Relaxed surfaces of Li2ThI6 (P321)

Miller indices refer to the conventional cell with roughly a = 12.9 Å, c = 6.9 Å. A slab's termination, or an adsorbate's site, needn't be the most stable one. Unless it was free, the lattice is the bulk crystal's, which may come from another functional.

A (10-10) slab (18 I, 6 Li and 3 Th atoms), relaxed in r2SCAN+rVV10 with the first 9 atoms held:
27
Lattice="6.9164 0 0 0 12.9071 0 0 0 25.6987" pbc="T T F"
I 5.176 8.601 11.516
I 5.242 12.845 11.642
I 5.176 4.226 11.656
Li 0 2.176 12.849
Th 0 6.454 12.849
Li 3.458 10.796 12.849
I 1.74 4.226 14.042
I 1.674 12.845 14.056
I 1.74 8.601 14.182
I 4.861 6.39 7.527
I 4.825 2.173 7.57
I 5.112 10.808 7.714
Li 6.297 7.936 9.026
Li 3.855 4.509 9.056
Th 3.558 12.89 9.194
I 1.624 2.145 10.194
I 1.642 6.512 10.264
I 1.728 10.776 10.368
I 5.188 10.776 15.331
I 5.274 6.512 15.435
I 5.292 2.145 15.504
Th 3.358 12.89 16.505
Li 3.062 4.509 16.642
Li 0.619 7.936 16.673
I 1.804 10.808 17.985
I 2.091 2.173 18.129
I 2.055 6.39 18.172

A (10-10) slab with CO added as an adsorbate (1 C, 18 I, 6 Li, 1 O and 3 Th atoms), relaxed in r2SCAN+rVV10 with the first 15 atoms held:
29
Lattice="6.9164 0 0 0 12.9071 0 0 0 25.6987" pbc="T T F"
I 4.825 2.173 6.32
I 4.861 6.39 6.277
I 5.112 10.808 6.464
Li 3.855 4.509 7.806
Li 6.297 7.936 7.776
Th 3.558 12.89 7.944
I 1.624 2.145 8.944
I 1.642 6.512 9.014
I 1.728 10.776 9.118
I 5.176 8.601 10.266
I 5.176 4.226 10.406
I 5.242 12.845 10.392
Li 0 2.176 11.599
Th 0 6.454 11.599
Li 3.458 10.796 11.599
I 1.547 12.828 12.625
I 1.751 4.16 12.754
I 1.885 8.568 12.818
I 5.141 10.836 14.097
I 5.41 6.583 14.237
I 5.181 2.182 14.367
Th 3.179 12.878 15.165
Li 3.071 4.308 15.362
Li 0.885 7.942 15.374
I 1.731 10.712 16.677
I 2.187 6.266 16.874
I 1.963 2.059 16.962
C 4.931 12.825 17.29
O 5.638 12.833 18.161

A (10-10) slab (18 I, 6 Li and 3 Th atoms), relaxed in r2SCAN+rVV10 with the first 15 atoms held:
27
Lattice="6.9164 0 0 0 12.9071 0 0 0 25.6987" pbc="T T F"
I 4.825 2.173 6.32
I 4.861 6.39 6.277
I 5.112 10.808 6.464
Li 3.855 4.509 7.806
Li 6.297 7.936 7.776
Th 3.558 12.89 7.944
I 1.624 2.145 8.944
I 1.642 6.512 9.014
I 1.728 10.776 9.118
I 5.176 8.601 10.266
I 5.176 4.226 10.406
I 5.242 12.845 10.392
Li 0 2.176 11.599
Th 0 6.454 11.599
Li 3.458 10.796 11.599
I 1.746 4.148 12.729
I 1.558 12.814 12.684
I 1.891 8.565 12.804
I 5.138 10.812 14.06
I 5.416 6.58 14.231
I 5.137 2.151 14.31
Th 3.193 12.834 15.175
Li 3.003 4.249 15.353
Li 0.891 7.937 15.369
I 1.7 10.668 16.622
I 2.2 6.246 16.845
I 1.86 2.022 16.857
